Relaxed surfaces of AgHF2 (Pa-3)

Miller indices refer to the conventional cell with roughly a = 5.9 Å. A slab's termination, or an adsorbate's site, needn't be the most stable one. Unless it was free, the lattice is the bulk crystal's, which may come from another functional.

A (210) slab (16 Ag, 32 F and 16 H atoms), relaxed in r2SCAN with the first 24 atoms held:
64
Lattice="5.8817 0 0 0 13.152 0 0 0 24.7802" pbc="T T F"
F 2.285 3.511 10.417
F 0.656 10.087 10.417
F 0.656 0.293 10.559
F 2.285 6.869 10.559
H 0 0 11.439
Ag 2.941 0 11.439
Ag 0 6.576 11.439
H 2.941 6.576 11.439
F 3.597 6.283 12.319
F 5.226 12.859 12.319
F 5.226 3.065 12.461
F 3.597 9.641 12.461
H 0 3.946 12.754
Ag 2.941 3.946 12.754
Ag 0 10.522 12.754
H 2.941 10.522 12.754
F 0.656 4.826 13.048
F 2.285 11.402 13.048
F 2.285 1.609 13.189
F 0.656 8.185 13.189
Ag 0 1.315 14.069
H 2.941 1.315 14.069
H 0 7.891 14.069
Ag 2.941 7.891 14.069
F 4.648 0.405 7.367
F 4.174 6.981 7.367
H 5.475 1.147 7.54
H 3.347 7.723 7.54
Ag 2.525 1.058 7.772
F 0.454 1.871 7.779
Ag 0.415 7.634 7.772
F 2.487 8.447 7.779
F 1.175 5.255 7.981
F 1.766 11.831 7.981
H 0.467 5.079 8.722
H 2.474 11.655 8.722
Ag 3.318 5.292 8.94
Ag 5.504 11.868 8.94
F 5.479 4.937 9.633
F 3.344 11.513 9.633
F 3.614 1.753 9.876
F 5.209 8.329 9.876
Ag 0.016 2.607 10.099
Ag 2.925 9.183 10.099
H 2.944 2.643 10.164
H 5.878 9.219 10.164
F 3.617 1.045 14.938
F 5.206 7.621 14.938
F 3.271 4.552 15.121
F 5.551 11.128 15.121
Ag 5.521 5.239 15.266
Ag 3.302 11.815 15.266
H 2.494 5.482 15.399
H 0.447 12.058 15.399
F 1.827 6.273 15.6
F 1.114 12.849 15.6
F 0.15 2.984 15.903
F 2.791 9.56 15.903
Ag 2.297 2.616 16.333
Ag 0.643 9.192 16.333
H 5.039 2.707 16.8
H 3.783 9.283 16.8
F 4.292 2.551 17.442
F 4.53 9.127 17.442

A (110) slab (12 Ag, 24 F and 12 H atoms), relaxed in r2SCAN:
48
Lattice="5.8817 0 0 0 8.318 0 0 0 26.6535" pbc="T T F"
F 1.644 2.132 7.313
H 0.859 2.071 7.926
F 0.22 6.642 8.062
H 5.293 5.925 8.19
F 4.405 5.149 8.39
Ag 3.582 2.574 8.459
Ag 2.351 6.248 8.746
F 5.698 1.948 8.796
F 1.998 3.988 9.66
Ag 0.195 8.294 9.98
Ag 5.523 4.028 10.216
F 3.745 7.464 10.222
H 3.107 0.159 10.276
F 2.481 1.042 10.298
H 2.648 4.089 10.54
F 0.74 6.232 11.155
F 3.416 4.193 11.427
H 0.095 6.254 12.064
F 5.187 0.99 12.198
H 5.777 1.899 12.194
F 0.54 2.91 12.171
Ag 2.971 6.39 12.322
Ag 2.859 2.078 12.519
F 5.326 6.251 13.022
F 2.385 8.305 13.632
Ag 5.8 4.161 14.135
Ag 0.03 8.167 14.332
F 3.481 3.329 14.483
H 2.837 4.34 14.459
F 2.247 5.248 14.455
H 3.036 8.303 14.589
F 0.475 2.045 15.227
F 3.681 0.006 15.499
H 5.589 2.149 16.113
Ag 2.582 2.21 16.438
F 5.422 5.196 16.356
H 0.166 6.079 16.377
F 0.804 7.092 16.431
Ag 3.136 6.263 16.674
F 4.938 2.25 16.994
F 2.757 4.29 17.857
Ag 5.292 8.308 17.907
Ag 0.641 3.664 18.195
F 1.464 1.09 18.264
H 2.352 0.313 18.463
F 3.161 7.915 18.592
H 3.8 4.167 18.728
F 4.585 4.106 19.34
